Relaxed surfaces of N6TiSr4Zn2Ba (P4/nmm)

Miller indices refer to the conventional cell with roughly a = 3.9 Å, c = 34.2 Å. A slab's termination, or an adsorbate's site, needn't be the most stable one. Unless it was free, the lattice is the bulk crystal's, which may come from another functional.

A (001) slab (2 Ba, 12 N, 8 Sr, 2 Ti and 4 Zn atoms), relaxed in r2SCAN:
28
Lattice="3.8992 0 0 0 3.8992 0 0 0 46.8923" pbc="T T F"
Ba 2.924 2.924 7.793
N 0.975 0.975 8.277
Zn 0.975 0.975 10.092
N 0.975 0.975 11.914
Sr 2.924 2.924 12.081
Sr 0.975 0.975 14.416
N 2.924 2.924 14.622
Zn 2.924 2.924 16.439
N 2.924 2.924 18.261
Sr 0.975 0.975 18.418
Sr 2.924 2.924 20.829
N 0.975 0.975 20.964
Ti 0.975 0.975 22.786
N 2.924 0.975 23.446
N 0.975 2.924 23.446
Ti 2.924 2.924 24.106
N 2.924 2.924 25.928
Sr 0.975 0.975 26.063
Sr 2.924 2.924 28.474
N 0.975 0.975 28.632
Zn 0.975 0.975 30.453
N 0.975 0.975 32.271
Sr 2.924 2.924 32.476
Sr 0.975 0.975 34.811
N 2.924 2.924 34.978
Zn 2.924 2.924 36.801
N 2.924 2.924 38.615
Ba 0.975 0.975 39.099

A (111) slab (8 Ba, 48 N, 32 Sr, 8 Ti and 16 Zn atoms), relaxed in r2SCAN with the first 44 atoms held:
112
Lattice="5.5143 0 0 2.7572 33.7142 0 0 0 26.6837" pbc="T T F"
N 5.514 8.461 11.316
Sr 2.757 8.655 11.332
Sr 5.514 10.977 11.522
N 2.757 11.163 11.538
Zn 2.757 12.973 11.686
N 2.757 14.786 11.835
Ba 5.514 15.156 11.865
N 4.136 33.263 11.968
N 6.893 33.263 11.968
Ba 2.757 17.656 12.07
N 5.514 18.026 12.101
Zn 5.514 19.839 12.25
N 5.514 21.649 12.398
Sr 2.757 21.835 12.413
Sr 5.514 24.157 12.604
N 2.757 24.351 12.62
Zn 2.757 26.165 12.769
N 2.757 27.98 12.918
Sr 5.514 28.14 12.931
Sr 2.757 30.54 13.128
N 5.514 30.676 13.139
Ti 5.514 32.492 13.288
Ti 5.514 0.094 13.396
N 5.514 1.91 13.545
Sr 2.757 2.046 13.556
Sr 5.514 4.447 13.753
N 2.757 4.607 13.766
Zn 2.757 6.422 13.915
N 2.757 8.236 14.064
Sr 5.514 8.43 14.08
Sr 2.757 10.752 14.27
N 5.514 10.938 14.286
Zn 5.514 12.747 14.434
N 5.514 14.561 14.583
Ba 2.757 14.93 14.613
N 4.136 33.038 14.716
N 6.893 33.038 14.716
Ba 5.514 17.431 14.818
N 2.757 17.8 14.849
Zn 2.757 19.614 14.998
N 2.757 21.424 15.146
Sr 5.514 21.61 15.161
Sr 2.757 23.932 15.352
N 5.514 24.126 15.368
N 5.514 2.314 8.135
Ti 5.514 0.487 8.163
Sr 2.757 2.467 8.252
Sr 5.514 4.815 8.375
N 2.757 5.034 8.424
Zn 2.757 6.867 8.439
N 2.757 8.685 8.699
Sr 5.514 8.957 8.675
Sr 2.757 11.163 8.878
N 5.514 11.441 8.929
Zn 5.514 13.271 8.91
Ba 2.757 15.463 8.928
N 5.514 15.106 9.071
Ba 5.514 17.824 9.12
N 2.757 18.155 9.32
N 4.109 33.623 9.262
N 6.919 33.623 9.262
Zn 2.757 19.991 9.461
N 2.757 21.794 9.78
Sr 5.514 22.072 9.775
Sr 2.757 24.282 9.932
N 5.514 24.544 9.996
Zn 5.514 26.378 10.02
N 5.514 28.191 10.289
Sr 2.757 28.397 10.302
Sr 5.514 30.741 10.347
N 2.757 30.873 10.511
Ti 2.757 0.343 10.649
Ti 2.757 32.699 10.573
N 2.757 2.165 10.824
Sr 5.514 2.256 10.886
Sr 2.757 4.704 11.046
N 5.514 4.835 11.005
Zn 5.514 6.65 11.157
Zn 5.514 25.937 15.526
Sr 2.757 27.883 15.637
N 5.514 27.752 15.679
Sr 5.514 30.331 15.798
N 2.757 30.421 15.86
Ti 2.757 32.243 16.035
Ti 5.514 33.602 16.111
N 2.757 1.714 16.172
Sr 5.514 1.846 16.337
Sr 2.757 4.19 16.382
N 5.514 4.396 16.395
Zn 5.514 6.209 16.664
N 5.514 8.043 16.688
Sr 2.757 8.305 16.752
Sr 5.514 10.515 16.909
N 2.757 10.793 16.904
Zn 2.757 12.595 17.223
N 2.757 14.431 17.364
N 4.162 32.678 17.422
N 6.866 32.678 17.422
Ba 5.514 14.762 17.564
N 5.514 17.481 17.612
Ba 2.757 17.124 17.756
Zn 5.514 19.315 17.774
N 5.514 21.146 17.755
Sr 2.757 21.424 17.806
Sr 5.514 23.63 18.008
N 2.757 23.901 17.985
Zn 2.757 25.72 18.245
N 2.757 27.553 18.259
Sr 5.514 27.772 18.309
Sr 2.757 30.12 18.431
N 5.514 30.273 18.549
Ti 5.514 32.1 18.521

A (112) slab (8 Ba, 48 N, 32 Sr, 8 Ti and 16 Zn atoms), relaxed in r2SCAN:
112
Lattice="5.5143 0 0 0 34.0508 0 0 0 26.4691" pbc="T T F"
Ba 2.757 18.232 7.688
N 0 18.68 7.933
Zn 0 20.469 8.124
Ti 0 0.448 8.194
N 0 2.264 8.355
Sr 2.757 2.379 8.486
N 0 22.219 8.615
Sr 2.757 22.382 8.581
Sr 0 4.702 8.85
N 2.757 4.878 8.919
Sr 0 24.569 9.029
Zn 2.757 6.692 9.116
N 2.757 24.775 9.136
N 1.355 33.823 9.231
N 4.16 33.823 9.231
Zn 2.757 26.592 9.272
N 2.757 8.463 9.556
Sr 0 8.704 9.554
N 2.757 28.376 9.662
Sr 0 28.547 9.695
Sr 2.757 10.883 9.903
N 0 11.103 9.988
Zn 0 12.917 10.037
Sr 2.757 30.868 9.98
N 0 30.974 10.182
N 0 14.717 10.31
Ba 2.757 15.04 10.275
Ba 0 17.485 10.301
N 2.757 17.86 10.338
Ti 0 32.777 10.442
Ti 2.757 0.061 10.661
Zn 2.757 19.661 10.75
N 2.757 1.852 11.032
Sr 0 1.928 11.105
N 2.757 21.451 11.123
Sr 0 21.673 11.193
Sr 2.757 4.346 11.506
N 0 4.491 11.486
Sr 2.757 24.014 11.646
N 0 24.216 11.663
Zn 0 6.282 11.817
N 1.376 33.193 11.888
N 4.139 33.193 11.888
Zn 0 26.018 11.953
N 0 8.082 12.122
Sr 2.757 8.25 12.197
N 0 27.821 12.222
Sr 2.757 27.99 12.274
Sr 0 10.592 12.586
N 2.757 10.781 12.569
Sr 0 30.369 12.74
N 2.757 30.505 12.72
Zn 2.757 12.591 12.78
N 2.757 14.414 12.899
Ba 0 14.664 13.101
Ti 2.757 32.293 13.08
Ba 2.757 17.154 13.368
Ti 0 33.576 13.389
N 0 17.404 13.571
N 0 1.313 13.749
Sr 2.757 1.449 13.729
Zn 0 19.227 13.689
N 0 21.037 13.9
Sr 2.757 21.226 13.883
Sr 0 3.828 14.195
N 2.757 3.997 14.247
Sr 0 23.569 14.272
N 2.757 23.736 14.348
Zn 2.757 5.8 14.516
N 1.381 32.676 14.581
N 4.133 32.676 14.581
Zn 2.757 25.536 14.653
N 2.757 7.602 14.806
Sr 0 7.804 14.823
N 2.757 27.327 14.983
Sr 0 27.472 14.963
Sr 2.757 10.145 15.276
N 0 10.368 15.346
Sr 2.757 29.891 15.364
N 0 29.966 15.437
Zn 0 12.157 15.719
Ti 0 31.758 15.808
Ti 2.757 33.092 16.028
N 0 13.958 16.131
Ba 2.757 14.333 16.168
Ba 0 16.778 16.194
N 2.757 17.101 16.159
N 2.757 0.844 16.287
Zn 2.757 18.901 16.433
Sr 0 0.95 16.489
N 2.757 20.715 16.481
Sr 0 20.935 16.566
Sr 2.757 3.271 16.774
N 0 3.442 16.807
Sr 2.757 23.115 16.915
N 0 23.355 16.913
Zn 0 5.227 17.197
N 1.402 32.046 17.238
N 4.112 32.046 17.238
N 0 7.043 17.333
Sr 2.757 7.249 17.44
Zn 0 25.126 17.353
N 0 26.94 17.55
Sr 2.757 27.116 17.619
Sr 0 9.436 17.888
N 2.757 9.599 17.854
Sr 0 29.439 17.984
N 2.757 29.554 18.114
Zn 2.757 11.35 18.345
Ti 2.757 31.37 18.276
N 2.757 13.138 18.536
Ba 0 13.587 18.781

A (110) slab (8 Ba, 48 N, 32 Sr, 8 Ti and 16 Zn atoms), relaxed in r2SCAN with the first 54 atoms held:
112
Lattice="5.5143 0 0 0 33.6013 0 0 0 26.8286" pbc="T T F"
Ti 0 0.66 12.036
N 0 2.482 12.036
Sr 2.757 2.619 12.036
Sr 0 5.028 12.036
N 2.757 5.188 12.036
Zn 2.757 7.009 12.036
N 2.757 8.829 12.036
Sr 0 9.024 12.036
Sr 2.757 11.354 12.036
N 0 11.54 12.036
Zn 0 13.356 12.036
N 0 15.175 12.036
Ba 2.757 15.546 12.036
Ba 0 18.055 12.036
N 2.757 18.426 12.036
Zn 2.757 20.246 12.036
N 2.757 22.061 12.036
Sr 0 22.248 12.036
Sr 2.757 24.578 12.036
N 0 24.772 12.036
Zn 0 26.592 12.036
N 0 28.413 12.036
Sr 2.757 28.574 12.036
Sr 0 30.982 12.036
N 2.757 31.119 12.036
Ti 2.757 32.941 12.036
N 1.379 0 13.414
N 4.136 0 13.414
Ti 2.757 0.66 14.793
N 2.757 2.482 14.793
Sr 0 2.619 14.793
Sr 2.757 5.028 14.793
N 0 5.188 14.793
Zn 0 7.009 14.793
N 0 8.829 14.793
Sr 2.757 9.024 14.793
Sr 0 11.354 14.793
N 2.757 11.54 14.793
Zn 2.757 13.356 14.793
N 2.757 15.175 14.793
Ba 0 15.546 14.793
Ba 2.757 18.055 14.793
N 0 18.426 14.793
Zn 0 20.246 14.793
N 0 22.061 14.793
Sr 2.757 22.248 14.793
Sr 0 24.578 14.793
N 2.757 24.772 14.793
Zn 2.757 26.592 14.793
N 2.757 28.413 14.793
Sr 0 28.574 14.793
Sr 2.757 30.982 14.793
N 0 31.119 14.793
Ti 0 32.941 14.793
N 1.379 0 8.163
Ba 0 15.619 9.074
Ba 2.757 17.982 9.074
Sr 5.49 2.723 9.244
Zn 2.757 13.443 9.244
Zn 0 20.158 9.244
Sr 2.782 30.878 9.244
Zn 5.497 7.057 9.284
N 2.758 15.283 9.254
N 0 18.318 9.254
Zn 2.774 26.544 9.284
Ti 2.588 0.754 9.373
Sr 2.727 5.047 9.399
N 5.486 5.234 9.413
N 5.511 8.883 9.402
Sr 2.754 9.14 9.353
Sr 5.513 11.354 9.388
N 2.756 11.623 9.417
N 0.001 21.979 9.417
Sr 2.759 22.247 9.388
Sr 0.003 24.461 9.353
N 2.76 24.718 9.402
N 2.786 28.367 9.413
Sr 0.03 28.554 9.399
Ti 0.169 32.847 9.373
N 2.642 2.584 9.451
N 0.115 31.018 9.451
N 4.136 0 10.478
N 1.379 0 10.755
N 4.136 0 16.074
N 1.379 0 16.35
N 5.399 2.584 17.378
Sr 5.484 5.047 17.43
N 2.729 5.234 17.416
N 2.754 8.883 17.427
Sr 2.756 11.354 17.441
N 5.513 11.623 17.412
N 2.758 21.979 17.412
Sr 0.002 22.247 17.441
N 0.003 24.718 17.427
N 0.028 28.367 17.416
Sr 2.787 28.554 17.43
N 2.872 31.018 17.378
Ti 5.345 0.754 17.456
Zn 2.74 7.057 17.545
Sr 5.512 9.14 17.476
Sr 2.76 24.461 17.476
Zn 0.017 26.544 17.545
Ti 2.926 32.847 17.456
Sr 2.733 2.723 17.585
Zn 0 13.443 17.584
N 0 15.283 17.575
N 2.757 18.318 17.575
Zn 2.758 20.158 17.584
Sr 0.025 30.878 17.585
Ba 2.757 15.619 17.755
Ba 0 17.982 17.755
N 4.136 0 18.665

A (113) slab (8 Ba, 48 N, 32 Sr, 8 Ti and 16 Zn atoms), relaxed in r2SCAN with the first 50 atoms held:
112
Lattice="5.5143 0 0 2.7572 34.6044 0 0 0 28.5864" pbc="T T F"
Zn 5.514 11.321 12.131
Sr 5.514 22.877 12.136
N 2.757 0.104 12.209
Sr 5.514 0.236 12.242
N 2.757 23.066 12.183
N 5.514 13.088 12.566
Zn 2.757 24.833 12.618
Ba 2.757 13.448 12.655
Sr 2.757 2.575 12.818
N 5.514 2.731 12.856
N 4.136 31.968 12.955
N 6.893 31.968 12.955
N 2.757 26.601 13.053
Sr 5.514 26.757 13.091
Zn 5.514 4.499 13.291
Ba 5.514 15.884 13.254
N 2.757 16.244 13.343
N 5.514 6.266 13.726
Sr 2.757 29.096 13.667
N 5.514 29.228 13.7
Sr 2.757 6.455 13.773
Zn 2.757 18.011 13.778
Ti 5.514 30.997 14.135
N 2.757 19.774 14.212
Sr 5.514 8.718 14.33
Sr 5.514 19.955 14.257
N 2.757 8.899 14.374
Ti 2.757 32.28 14.451
Zn 2.757 10.662 14.808
Sr 2.757 22.218 14.814
N 5.514 22.407 14.86
N 2.757 34.049 14.887
Sr 5.514 34.182 14.919
N 2.757 12.429 15.243
Ba 5.514 12.789 15.332
Zn 5.514 24.174 15.295
Sr 5.514 1.916 15.495
N 2.757 2.072 15.533
N 4.136 31.309 15.632
N 6.893 31.309 15.632
N 5.514 25.942 15.73
Sr 2.757 26.098 15.769
Ba 2.757 15.225 15.932
Zn 2.757 3.84 15.969
N 5.514 15.585 16.02
Sr 5.514 28.437 16.344
N 2.757 5.607 16.404
N 2.757 28.569 16.377
Sr 5.514 5.796 16.45
Zn 5.514 17.352 16.455
Ba 5.514 17.288 7.946
N 2.757 17.719 8.181
Zn 2.757 19.51 8.423
N 2.757 21.231 8.995
Sr 5.514 21.425 8.986
Ti 2.757 33.474 9.325
N 5.514 0.688 9.577
Sr 2.757 23.565 9.566
Sr 2.757 0.788 9.71
N 5.514 23.772 9.658
Zn 5.514 25.566 9.956
Sr 5.514 3.119 10.21
N 2.757 3.313 10.295
N 4.109 32.746 10.324
N 6.919 32.746 10.324
Ba 2.757 16.485 10.389
N 5.514 17.002 10.495
N 5.514 27.306 10.499
Sr 2.757 27.462 10.541
Zn 2.757 5.118 10.612
Zn 5.514 18.729 11.038
Sr 5.514 29.761 10.959
N 2.757 29.85 11.146
N 2.757 6.868 11.166
Sr 5.514 7.12 11.201
N 5.514 20.48 11.512
Ti 2.757 31.637 11.492
Sr 2.757 20.606 11.574
Sr 2.757 9.273 11.722
N 5.514 9.52 11.831
Ti 5.514 32.944 11.772
N 5.514 19.153 16.755
Ti 2.757 30.333 16.814
Sr 2.757 19.4 16.864
Sr 2.757 8.067 17.012
N 5.514 8.193 17.075
Ti 5.514 31.641 17.095
Sr 5.514 21.553 17.385
N 2.757 21.805 17.42
N 5.514 33.428 17.441
Zn 5.514 9.944 17.549
Sr 2.757 33.517 17.628
Sr 2.757 1.211 18.046
Zn 2.757 23.555 17.975
N 5.514 1.367 18.088
N 5.514 11.671 18.091
Ba 2.757 12.188 18.197
N 2.757 25.36 18.292
N 4.162 30.532 18.262
N 6.866 30.532 18.262
Sr 5.514 25.554 18.376
Zn 5.514 3.107 18.631
N 5.514 4.901 18.929
Sr 2.757 27.885 18.876
Sr 2.757 5.108 19.02
N 5.514 27.985 19.009
Ti 5.514 29.804 19.261
Sr 5.514 7.248 19.6
N 2.757 7.442 19.592
Zn 2.757 9.163 20.163
N 2.757 10.954 20.405
Ba 5.514 11.385 20.641

A (102) slab (6 Ba, 36 N, 24 Sr, 6 Ti and 12 Zn atoms), relaxed in r2SCAN with the first 32 atoms held:
84
Lattice="3.8992 0 0 0 34.4944 0 0 0 27.5689" pbc="T T F"
Sr 2.924 8.635 11.603
Sr 2.924 26.291 11.698
Sr 0.975 2.032 12.072
Sr 0.975 19.688 12.167
N 2.924 28.77 12.274
Ba 2.924 12.719 12.551
N 0.975 22.147 12.738
Ti 2.924 30.545 12.686
N 0.975 31.189 12.835
Sr 0.975 5.925 12.976
Zn 0.975 23.92 13.149
N 2.924 15.525 13.202
Sr 2.924 33.74 13.427
N 0.975 8.376 13.545
Zn 2.924 17.297 13.614
N 0.975 25.694 13.561
N 2.924 1.748 14.008
Zn 0.975 10.145 13.955
N 2.924 19.066 14.024
Sr 0.975 28.197 14.142
Zn 2.924 3.522 14.419
N 0.975 11.918 14.367
Sr 2.924 21.517 14.593
N 2.924 30.748 14.734
N 2.924 5.295 14.831
Ti 0.975 31.391 14.883
Ba 0.975 14.723 15.018
N 0.975 33.166 15.295
Sr 2.924 7.754 15.402
Sr 2.924 25.41 15.496
Sr 0.975 1.151 15.871
Sr 0.975 18.807 15.965
Sr 2.924 27.221 8.11
Ba 2.924 13.802 8.581
Sr 0.975 20.649 8.555
N 2.924 29.549 8.77
Ti 2.924 31.32 8.972
N 0.975 32.06 9.01
N 0.975 22.938 9.256
Zn 0.975 24.726 9.283
Sr 0.975 6.952 9.354
N 2.924 16.279 9.427
N 0.975 26.574 9.544
Zn 2.924 18.077 9.595
Sr 2.924 0.213 9.776
Zn 0.975 11.066 9.999
N 2.924 19.911 9.988
N 0.975 9.259 10.073
N 0.975 12.945 10.128
Sr 0.975 29.1 10.376
N 2.924 2.517 10.495
Zn 2.924 4.318 10.511
N 2.924 6.173 10.773
Sr 2.924 22.435 10.817
N 2.924 31.607 10.919
Ti 0.975 32.272 11.02
Ba 0.975 15.662 11.085
N 0.975 34.062 11.417
N 2.924 27.875 16.152
Ba 2.924 11.78 16.484
Ti 2.924 29.665 16.549
N 0.975 30.33 16.649
Sr 0.975 5.007 16.752
N 0.975 21.269 16.795
Zn 0.975 23.124 17.058
N 0.975 24.925 17.074
Sr 2.924 32.837 17.192
N 2.924 14.497 17.441
N 2.924 18.183 17.496
N 0.975 7.532 17.581
Zn 2.924 16.376 17.569
Sr 0.975 27.229 17.793
N 2.924 0.869 18.025
Zn 0.975 9.366 17.974
N 0.975 11.163 18.141
Sr 2.924 20.49 18.215
Zn 2.924 2.716 18.286
N 2.924 4.504 18.313
N 2.924 29.877 18.559
Ti 0.975 30.617 18.597
N 0.975 32.388 18.799
Sr 2.924 6.793 19.014
Ba 0.975 13.64 18.987
Sr 0.975 0.222 19.459

A (103) slab (6 Ba, 36 N, 24 Sr, 6 Ti and 12 Zn atoms), relaxed in r2SCAN with the first 32 atoms held:
84
Lattice="3.8992 0 0 0 35.5792 0 0 0 26.9665" pbc="T T F"
Sr 2.924 23.532 11.437
Sr 2.924 0.23 11.582
Sr 0.975 30.221 11.702
Sr 0.975 6.92 11.847
Ba 2.924 13.72 12.15
N 2.924 2.656 12.427
Sr 0.975 20.69 12.512
N 2.924 32.695 12.563
N 0.975 9.296 12.674
Sr 2.924 27.306 12.751
Ti 0.975 33.318 12.78
Zn 2.924 4.376 13.026
N 2.924 16.44 13.097
Zn 0.975 11.011 13.271
N 0.975 23.075 13.342
N 0.975 35.039 13.379
N 2.924 6.095 13.624
N 2.924 29.709 13.588
Zn 2.924 18.159 13.695
N 0.975 12.729 13.87
Zn 0.975 24.793 13.941
Sr 0.975 1.864 14.216
Ti 2.924 31.43 14.187
N 2.924 19.873 14.292
N 0.975 32.054 14.404
Sr 2.924 8.479 14.454
N 0.975 26.513 14.539
Ba 0.975 15.449 14.816
Sr 2.924 22.25 15.12
Sr 2.924 34.527 15.265
Sr 0.975 28.94 15.384
Sr 0.975 5.638 15.529
Sr 2.924 1.57 8.251
Ba 2.924 15.28 8.294
Sr 0.975 8.412 8.413
N 2.924 34.12 8.85
Sr 0.975 22.035 9
N 2.924 3.867 9.078
Sr 2.924 28.628 9.245
Ti 0.975 34.5 9.194
Zn 2.924 5.661 9.255
N 0.975 10.645 9.356
Zn 0.975 12.445 9.438
N 2.924 17.605 9.404
N 0.975 0.76 9.623
N 2.924 7.481 9.718
N 0.975 14.29 9.771
Zn 2.924 19.372 9.765
N 0.975 24.224 9.952
N 2.924 30.883 10.138
Zn 0.975 26.003 10.169
N 2.924 21.147 10.353
Ti 2.924 32.643 10.452
Sr 0.975 3.239 10.588
N 0.975 27.816 10.611
N 0.975 33.367 10.726
Sr 2.924 9.914 10.822
Ba 0.975 16.827 11.005
Ba 2.924 12.342 15.961
Sr 0.975 19.255 16.144
N 2.924 31.382 16.24
N 2.924 1.353 16.355
Sr 2.924 25.93 16.378
Ti 0.975 32.106 16.515
N 0.975 8.023 16.613
Zn 2.924 3.167 16.798
N 0.975 33.866 16.829
N 2.924 4.945 17.014
Zn 0.975 9.798 17.202
N 2.924 14.88 17.196
N 0.975 21.688 17.249
N 2.924 28.41 17.344
Zn 2.924 16.724 17.529
N 0.975 11.564 17.562
N 2.924 18.524 17.611
Sr 0.975 0.541 17.721
Zn 0.975 23.508 17.711
Ti 2.924 30.248 17.772
N 0.975 25.302 17.888
Sr 2.924 7.135 17.967
N 0.975 30.628 18.117
Sr 2.924 20.758 18.553
Ba 0.975 13.889 18.673
Sr 0.975 27.6 18.715
